Relaxed structures: P-6m2 MoP(10-11) on P-4m2 CdZnTe2(100) [zincblende (110)]

4 cells of MoP(10-11) on 2 of CdZnTe2(100), with [1-210] along [001]; the film is strained by +4.6% and −1.2% in the plane and −0.7% along its normal. The learned potential PET-MAD placed the film on the substrate, for up to three pairs of terminations. DFT then relaxed up to 6 Å on each side of the interface, with the rest of the substrate held and the rest of the film rigid, and the same atoms of each slab alone.

The strained slab of P-6m2 MoP(10-11) alone (24 Mo and 24 P atoms), relaxed in r2SCAN+rVV10:
48
Lattice="0 6.3806 0 -8.861 0 0 0 0 24" pbc="T T F"
P -6.522 0.974 6.641
P -2.091 2.569 6.642
P -6.521 4.165 6.641
P -2.092 5.76 6.641
Mo -0.171 0.973 6.699
Mo -4.601 2.569 6.699
Mo -0.171 4.166 6.699
Mo -4.601 5.761 6.699
Mo -2.735 0.974 8.588
Mo -7.165 2.57 8.588
Mo -2.735 4.165 8.588
Mo -7.165 5.76 8.588
P -0.201 0.974 8.964
P -4.632 2.57 8.964
P -0.201 4.165 8.964
P -4.632 5.76 8.964
Mo -5.238 0.975 10.695
Mo -0.808 2.57 10.695
Mo -5.238 4.165 10.695
Mo -0.808 5.76 10.695
P -2.704 0.975 11.001
P -7.135 2.57 11.001
P -2.704 4.165 11.001
P -7.135 5.76 11.001
Mo -7.735 0.975 12.761
Mo -3.305 2.57 12.761
Mo -7.735 4.165 12.761
Mo -3.305 5.76 12.761
P -5.199 0.976 13.112
P -0.769 2.571 13.112
P -5.199 4.166 13.112
P -0.769 5.761 13.112
Mo -1.388 0.974 14.837
Mo -5.819 2.57 14.837
Mo -1.388 4.165 14.837
Mo -5.819 5.76 14.837
P -7.75 0.975 15.18
P -3.32 2.57 15.18
P -7.75 4.165 15.18
P -3.32 5.76 15.18
Mo -3.989 0.975 16.805
Mo -8.42 2.57 16.805
Mo -3.989 4.165 16.805
Mo -8.42 5.761 16.805
P -1.41 0.973 17.298
P -5.84 2.568 17.298
P -1.41 4.163 17.298
P -5.84 5.758 17.298

The interface (10 Cd, 24 Mo, 24 P, 20 Te and 10 Zn atoms), relaxed in r2SCAN+rVV10:
88
Lattice="0 6.3806 0 -8.861 0 0 0 0 46.08" pbc="T T F"
Te -4.432 1.645 6.518
Te -0.002 1.645 6.518
Zn -6.649 2.778 7.307
Zn -2.219 2.778 7.307
Cd -8.86 0.088 8.863
Cd -4.429 0.088 8.863
Te -6.646 4.718 9.032
Te -2.216 4.718 9.032
Te -4.431 1.727 11.187
Te 0 1.727 11.187
Zn -6.646 3.19 11.187
Zn -2.215 3.19 11.187
Cd -4.431 0 13.402
Cd 0 0 13.402
Te -6.646 4.653 13.402
Te -2.215 4.653 13.402
Te -4.431 1.727 15.618
Te 0 1.727 15.618
Zn -6.646 3.19 15.618
Zn -2.215 3.19 15.618
Cd -4.431 0 17.833
Cd 0 0 17.833
Te -6.646 4.653 17.833
Te -2.215 4.653 17.833
Te -4.431 1.727 20.048
Te 0 1.727 20.048
Zn -6.646 3.19 20.048
Zn -2.215 3.19 20.048
Te -2.245 4.79 22.169
Cd -4.517 0.094 22.322
Te -6.62 4.633 22.272
Cd -8.793 6.375 22.276
Zn -2.219 3.153 24.173
Te -8.827 1.779 24.458
Te -4.418 1.788 24.547
Zn -6.626 3.32 24.609
Te -6.692 5.266 26.492
Cd -4.017 6.165 26.533
Te -1.811 4.141 26.664
Cd -0.828 0.86 26.951
Mo -6.77 0.988 28.943
Mo -2.321 2.548 28.883
Mo -6.75 3.971 28.939
Mo -2.333 5.76 28.888
P -4.248 0.976 28.999
P -8.672 2.502 28.975
P -4.276 4.108 29.05
P -8.642 5.725 29.143
Mo -0.485 0.956 30.886
Mo -4.888 2.528 30.881
Mo -0.458 4.093 30.87
Mo -4.869 5.739 30.863
P -2.367 2.537 31.241
P -2.345 5.718 31.243
P -6.773 0.936 31.25
P -6.769 4.143 31.266
Mo -2.94 0.938 32.987
Mo -7.369 2.533 32.987
Mo -2.931 4.123 32.984
Mo -7.367 5.726 32.986
P -0.405 0.935 33.295
P -4.83 2.533 33.299
P -0.4 4.127 33.289
P -4.821 5.723 33.289
Mo -5.426 0.937 35.05
Mo -0.996 2.532 35.05
Mo -5.426 4.127 35.05
Mo -0.996 5.722 35.05
P -2.891 0.938 35.401
P -7.322 2.533 35.401
P -2.891 4.128 35.401
P -7.322 5.723 35.401
Mo -7.941 0.937 37.126
Mo -3.51 2.532 37.126
Mo -7.941 4.127 37.126
Mo -3.51 5.722 37.126
P -5.442 0.937 37.469
P -1.011 2.532 37.469
P -5.442 4.127 37.469
P -1.011 5.722 37.469
Mo -1.681 0.937 39.094
Mo -6.111 2.533 39.094
Mo -1.681 4.128 39.094
Mo -6.111 5.723 39.094
P -7.962 0.935 39.587
P -3.532 2.53 39.587
P -7.962 4.125 39.587
P -3.532 5.721 39.587
